Relaxed point defects in CuGeAsTe (R3m)

Each is one defect in a periodic cell, named by the atoms that it adds and removes. Nearby atoms may have rearranged, and its site needn't be the most stable one. Unless it was free, the lattice is the bulk crystal's, which may come from another functional.

One interstitial H atom (As8Cu8Ge8HTe8), relaxed in r2SCAN+rVV10 with the lattice free:
33
Lattice="-4.0548 -7.1362 0.013 -8.1095 0 0 20.2738 11.9177 -13.3989" pbc="T T T"
Cu 10.141 8.313 -13.254
As 8.201 4.781 -11.093
As 12.081 4.781 -11.093
As 14.196 8.269 -11.058
As 10.141 8.532 -10.926
Ge 8.234 7.153 -10.165
Ge 12.047 7.153 -10.165
Ge 10.141 3.506 -10.124
Ge 6.086 4.331 -9.85
H 6.086 5.83 -9.388
Te 0.024 -0.065 -7.513
Te 4.039 -0.065 -7.513
Te 2.031 3.546 -7.506
Te 6.086 3.477 -7.384
Cu 0.046 2.281 -6.698
Cu 4.017 2.281 -6.698
Cu 2.031 5.913 -6.716
Cu 6.086 5.856 -6.637
As -2.023 -1.241 -4.366
As 0.019 2.326 -4.362
As 4.044 2.326 -4.362
As 2.031 -1.226 -4.313
Ge -4.044 -2.44 -3.375
Ge -0.003 -2.44 -3.375
Ge -2.023 1.128 -3.401
Ge 2.031 1.143 -3.356
Te -6.078 -5.993 -0.781
Te -10.133 -5.934 -0.75
Te -8.12 -2.434 -0.771
Te -4.037 -2.434 -0.771
Cu -6.078 -3.628 0.006
Cu -8.087 -0.063 -0.04
Cu -4.069 -0.063 -0.04

One interstitial He atom (As16Cu16Ge16HeTe16), relaxed in r2SCAN+rVV10 with the lattice free:
65
Lattice="-8.1973 -4.7327 -6.6784 0 -9.4655 6.6784 -8.1973 4.7327 6.6784" pbc="T T T"
As -8.141 -4.718 -4.353
Ge -10.169 -5.888 -3.411
Te -8.175 -9.47 -0.795
Te -10.219 -5.917 -0.788
Te -6.123 -5.922 -0.788
Te -12.273 -2.371 -0.795
Te -8.175 -2.368 -0.788
Te -4.076 -2.37 -0.781
Cu -10.223 -10.653 -0.007
Cu -12.273 -7.103 0.045
Cu -8.174 -7.104 -0.007
Cu -14.322 -3.553 -0.007
Cu -10.224 -3.553 -0.007
Cu -6.129 -3.556 -0.007
Cu -12.273 -0.007 -0.005
As -6.123 -10.654 2.333
As -10.222 -10.648 2.329
As -8.178 -7.107 2.329
As -4.076 -7.142 2.326
As -14.317 -3.555 2.329
As -10.229 -3.555 2.329
As -6.145 -3.565 2.326
As -2.006 -3.565 2.326
As -12.273 -0.001 2.333
As -8.208 0.015 2.326
As -4.076 0.019 2.326
As -12.273 -7.103 2.359
Ge -8.171 -11.824 3.29
Ge -10.222 -8.287 3.291
Ge -6.134 -8.295 3.29
Ge -4.076 -4.8 3.268
Ge -12.273 -4.735 3.291
Ge -8.181 -4.74 3.279
Ge -14.31 -1.191 3.29
Ge -10.236 -1.191 3.29
Ge -6.18 -1.156 3.268
He -4.076 -2.371 4.041
Te -14.32 -8.285 5.89
Te -10.227 -8.285 5.89
Te -6.128 -8.287 5.89
Te -2.024 -8.287 5.89
Te -12.273 -4.74 5.89
Te -8.174 -4.737 5.883
Te -4.076 -4.743 5.89
Te -10.226 -1.189 5.89
Te -6.13 -1.184 5.89
Te -8.174 2.365 5.89
Cu -16.367 -9.467 6.668
Cu -8.179 -9.467 6.668
Cu -4.076 -9.465 6.671
Cu -14.325 -5.919 6.674
Cu -10.221 -5.919 6.674
Cu -6.126 -5.92 6.671
Cu -12.273 -2.376 6.668
Cu -8.175 -2.371 6.671
Cu -10.219 1.177 6.671
As -10.226 -5.921 9.011
As -6.126 -5.915 9.007
As -8.171 -2.374 9.007
Ge -12.273 -7.103 9.974
Ge -8.178 -7.091 9.968
Ge -4.076 -7.096 9.958
Ge -10.215 -3.563 9.968
Ge -6.127 -3.555 9.969
Ge -8.168 -0.008 9.958

One interstitial Ni atom (As16Cu16Ge16NiTe16), relaxed in r2SCAN+rVV10 with the lattice free:
65
Lattice="-8.1919 -4.7296 -6.6784 0.01 -9.4826 6.6827 -8.2072 4.75 6.6827" pbc="T T T"
As -8.144 -4.706 -4.323
Ge -10.197 -5.891 -3.353
Te -8.134 -9.443 -0.777
Te -6.111 -5.89 -0.76
Te -8.153 -2.353 -0.76
Te -12.241 -2.328 -0.777
Te -4.059 -2.347 -0.769
Te -10.251 -5.923 -0.728
Ni -12.263 -7.084 -0.029
Cu -8.165 -7.078 -0.003
Cu -10.209 -3.538 -0.003
Cu -6.101 -3.526 0.032
Cu -10.115 -10.68 0.077
Cu -14.303 -3.426 0.077
As -12.247 -7.075 2.222
As -8.148 -7.096 2.336
As -4.035 -7.099 2.327
As -10.216 -3.514 2.336
As -1.994 -3.519 2.342
As -8.162 0.05 2.327
As -4.041 0.027 2.342
As -10.174 -10.631 2.399
As -6.089 -10.636 2.353
As -14.29 -3.502 2.399
As -6.083 -3.516 2.367
As -12.252 0.039 2.353
Ge -8.154 -4.712 3.237
Ge -12.236 -11.817 3.301
Ge -8.124 -11.827 3.32
Ge -6.086 -8.266 3.284
Ge -14.268 -8.242 3.303
Ge -10.211 -8.246 3.29
Ge -16.348 -4.694 3.301
Ge -12.243 -4.726 3.29
Ge -4.028 -4.725 3.271
Ge -14.301 -1.127 3.32
Ge -10.198 -1.143 3.284
Ge -6.103 -1.132 3.271
Te -14.293 -8.256 5.911
Te -10.192 -8.271 5.897
Te -6.081 -8.283 5.892
Te -1.992 -8.282 5.905
Te -8.237 -4.76 5.861
Te -12.255 -4.697 5.897
Te -3.931 -4.707 5.902
Te -10.21 -1.13 5.892
Te -6.039 -1.057 5.902
Te -8.165 2.41 5.905
Cu -6.132 -3.544 6.545
Cu -8.142 -9.455 6.673
Cu -4.036 -9.463 6.69
Cu -16.339 -9.437 6.705
Cu -12.244 -9.44 6.699
Cu -14.294 -5.89 6.699
Cu -6.074 -5.941 6.676
Cu -12.256 -2.33 6.673
Cu -8.179 -2.296 6.676
Cu -10.21 1.23 6.69
Cu -10.278 -5.938 6.764
As -6.094 -5.887 9.037
As -8.142 -2.34 9.037
As -10.202 -5.894 9.08
Ge -12.256 -7.08 9.998
Ge -8.143 -7.078 9.985
Ge -10.197 -3.519 9.985

One interstitial B atom (As16BCu16Ge16Te16), relaxed in r2SCAN+rVV10 with the lattice free:
65
Lattice="-8.1379 -4.5599 -6.5901 0.1432 -9.425 6.6314 -8.3918 4.8719 6.683" pbc="T T T"
Cu -8.155 -4.575 -6.55
As -7.883 -4.701 -4.207
Ge -9.767 -6.059 -3.28
Ge -8.274 -2.288 -3.309
Ge -4.1 -2.256 -3.241
Te -12.403 -2.112 -0.775
Te -8.081 -9.317 -0.652
Te -10.153 -5.763 -0.708
Te -6.041 -5.773 -0.68
Te -8.215 -2.23 -0.705
Te -4.063 -2.195 -0.625
Cu -10.35 -3.348 -0.058
Cu -2.035 -3.498 0.014
Cu -6.015 -10.48 0.123
Cu -4.019 -7.007 0.085
Cu -8.107 -6.94 0.111
Cu -6.144 -3.391 0.054
Cu -12.431 0.236 0.083
Cu -4.213 0.186 0.415
As -1.908 -3.734 2.35
As -10.323 -3.346 2.308
As -10.319 -10.509 2.431
As -4.023 -7.006 2.415
As -8.132 -6.93 2.441
As -12.309 -6.807 2.362
As -14.368 -3.304 2.435
As -6.15 -3.301 2.386
As -12.354 0.242 2.43
As -8.397 0.191 2.365
As -2.895 0.294 2.372
As -6.041 -10.517 2.456
B -4.821 0.491 2.526
Ge -6.261 -0.835 3.21
Ge -1.947 -8.207 3.316
Ge -10.261 -8.103 3.271
Ge -4.091 -4.632 3.326
Ge -12.322 -4.491 3.348
Ge -8.21 -4.501 3.269
Ge -10.353 -1.005 3.329
Ge -6.062 -8.161 3.417
Ge -16.394 -4.487 3.432
Ge -14.296 -0.967 3.411
Te -6.215 -1.037 5.821
Te -1.952 -8.251 5.907
Te -10.229 -8.051 5.872
Te -4.072 -4.645 5.925
Te -12.346 -4.487 5.949
Te -8.242 -4.532 5.863
Te -10.351 -0.996 5.926
Te -8.338 2.497 5.929
Te -6.077 -8.132 6.05
Te -14.339 -7.966 5.983
Cu -4.175 -2.247 6.601
Cu -8.211 -9.273 6.653
Cu -2.046 -5.877 6.69
Cu -10.297 -5.693 6.692
Cu -6.206 -5.713 6.653
Cu -8.277 -2.17 6.666
Cu -6.29 1.295 6.698
As -10.339 -5.676 9.032
As -6.353 -5.597 8.994
As -8.27 -2.203 9.011
Ge -4.465 -6.956 9.832
Ge -8.31 -6.866 9.964
Ge -6.239 -3.325 9.976

One interstitial O atom (As16Cu16Ge16OTe16), relaxed in r2SCAN+rVV10 with the lattice free:
65
Lattice="-8.1674 -4.7154 -6.6961 0 -9.431 6.696 -8.1674 4.7154 6.6961" pbc="T T T"
As -8.005 -4.818 -4.416
Ge -10.207 -5.492 -3.334
Ge -11.891 -2.574 -3.334
Ge -8.523 -2.574 -3.334
O -10.207 -3.547 -3.183
Te -8.136 -9.445 -0.805
Te -6.111 -5.912 -0.806
Te -4.063 -2.392 -0.805
Te -10.207 -5.889 -0.741
Te -12.236 -2.376 -0.741
Te -8.178 -2.376 -0.741
Cu -8.158 -7.086 -0.014
Cu -4.074 -7.088 0.025
Cu -6.118 -3.552 -0.014
Cu -4.118 -0.031 -0.044
Cu -6.125 -10.621 0.106
Cu -10.207 -3.547 0.104
Cu -2.04 -3.545 0.106
As -10.207 -10.435 2.281
As -12.277 -7.059 2.327
As -8.137 -7.059 2.327
As -14.284 -3.583 2.327
As -6.13 -3.583 2.327
As -4.242 -0.103 2.281
As -12.214 0.002 2.327
As -8.2 0.002 2.327
As -6.201 -10.665 2.435
As -4.081 -7.084 2.362
As -10.207 -3.547 2.407
As -2.04 -3.458 2.435
Ge -6.109 -8.306 3.289
Ge -10.207 -8.165 3.282
Ge -12.262 -4.734 3.339
Ge -8.152 -4.734 3.339
Ge -4.037 -4.717 3.289
Ge -14.206 -1.238 3.282
Ge -10.207 -1.174 3.339
Ge -6.208 -1.238 3.282
Te -14.279 -8.235 5.891
Te -10.207 -8.248 5.89
Te -6.135 -8.235 5.891
Te -12.267 -4.736 5.941
Te -8.147 -4.736 5.941
Te -4.111 -4.73 5.891
Te -10.207 -1.168 5.941
Te -6.136 -1.197 5.89
Te -8.183 2.324 5.891
Te -2.04 -8.262 5.964
Cu -12.247 -9.434 6.682
Cu -8.167 -9.434 6.682
Cu -10.207 -5.896 6.721
Cu -2.04 -5.863 6.652
Cu -8.173 -2.372 6.721
Cu -4.089 -2.371 6.682
Cu -6.129 1.163 6.682
Cu -8.129 4.684 6.652
Cu -6.121 -5.906 6.802
As -10.207 -5.904 9.058
As -6.046 -5.949 9.131
As -8.166 -2.368 9.058
Ge -12.279 -7.049 9.985
Ge -8.135 -7.049 9.985
Ge -6.138 -3.59 9.985
Ge -10.207 -3.547 10.039
Ge -8.21 -0.002 9.985
